Relaxed crystal structures

YSF (P4/nmm), relaxed in HSE06:
{"group": "P4/nmm", "origin": 2, "cell": {"a": 3.77, "c": 6.818}, "sites": [["Y", "2c", 0.25, 0.25, 0.2277], ["S", "2c", 0.25, 0.25, 0.6443], ["F", "2a", 0.75, 0.25, 0]]}

YSF (P63/mmc), relaxed in HSE06:
{"group": "P6_3/mmc", "cell": {"a": 4.04, "c": 16.767}, "sites": [["Y", "2a", 0, 0, 0], ["Y", "2c", "1/3", "2/3", 0.25], ["S", "4f", "1/3", "2/3", 0.0857], ["F", "2b", 0, 0, 0.25], ["F", "2d", "1/3", "2/3", 0.75]]}

LiBaSF (P4/nmm), relaxed in HSE06:
{"group": "P4/nmm", "origin": 2, "cell": {"a": 4.17, "c": 9.14}, "sites": [["Ba", "2c", 0.25, 0.25, 0.1739], ["S", "2c", 0.25, 0.25, 0.6469], ["F", "2a", 0.75, 0.25, 0], ["Li", "2b", 0.75, 0.25, 0.5]]}

Ba2SF2 (P-3m1), relaxed in HSE06:
{"group": "P-3m1", "cell": {"a": 4.439, "c": 7.332}, "sites": [["Ba", "2d", "1/3", "2/3", 0.2556], ["F", "2d", "1/3", "2/3", 0.6201], ["S", "1a", 0, 0, 0]]}

Ba2MgS2F2 (I-4m2), relaxed in r2SCAN:
{"group": "I-4m2", "cell": {"a": 4.013, "c": 19.755}, "sites": [["Mg", "2c", 0, 0.5, 0.25], ["S", "4e", 0, 0, 0.1741], ["Ba", "4e", 0, 0, 0.4114], ["F", "4f", 0, 0.5, 0.0012]]}

LiRaSF (P4/nmm), relaxed in HSE06:
{"group": "P4/nmm", "origin": 2, "cell": {"a": 4.262, "c": 9.312}, "sites": [["Ra", "2c", 0.25, 0.25, 0.1784], ["S", "2c", 0.25, 0.25, 0.6406], ["F", "2a", 0.75, 0.25, 0], ["Li", "2b", 0.75, 0.25, 0.5]]}

BaSrSF2 (P3m1), relaxed in HSE06:
{"group": "P3m1", "cell": {"a": 4.309, "c": 7.112}, "sites": [["S", "1a", 0, 0, 0], ["Sr", "1b", "1/3", "2/3", 0.2434], ["F", "1b", "1/3", "2/3", 0.5931], ["Ba", "1c", "2/3", "1/3", 0.7316], ["F", "1c", "2/3", "1/3", 0.3565]]}

BaSr3S2F4 (Pm), relaxed in HSE06:
{"group": "Pm", "cell": {"a": 7.347, "b": 4.236, "c": 7.004, "beta": 90.14}, "sites": [["S", "1a", 0.995, 0, 0.995], ["S", "1b", 0.5072, 0.5, 0.9902], ["Ba", "1a", 0.3349, 0, 0.255], ["Sr", "1b", 0.8342, 0.5, 0.2562], ["Sr", "1a", 0.6703, 0, 0.7402], ["Sr", "1b", 0.1635, 0.5, 0.7451], ["F", "1a", 0.3342, 0, 0.6313], ["F", "1b", 0.8318, 0.5, 0.6183], ["F", "1a", 0.6823, 0, 0.3826], ["F", "1b", 0.1524, 0.5, 0.3898]]}

LiBaSF (P4/nmm), relaxed in r2SCAN:
{"group": "P4/nmm", "origin": 2, "cell": {"a": 4.178, "c": 9.131}, "sites": [["Ba", "2c", 0.25, 0.25, 0.1737], ["S", "2c", 0.25, 0.25, 0.6478], ["F", "2a", 0.75, 0.25, 0], ["Li", "2b", 0.75, 0.25, 0.5]]}

SrCuSF (P4/nmm), relaxed in HSE06:
{"group": "P4/nmm", "origin": 2, "cell": {"a": 3.958, "c": 8.689}, "sites": [["Sr", "2c", 0.25, 0.25, 0.1681], ["S", "2c", 0.25, 0.25, 0.6621], ["F", "2a", 0.75, 0.25, 0], ["Cu", "2b", 0.75, 0.25, 0.5]]}
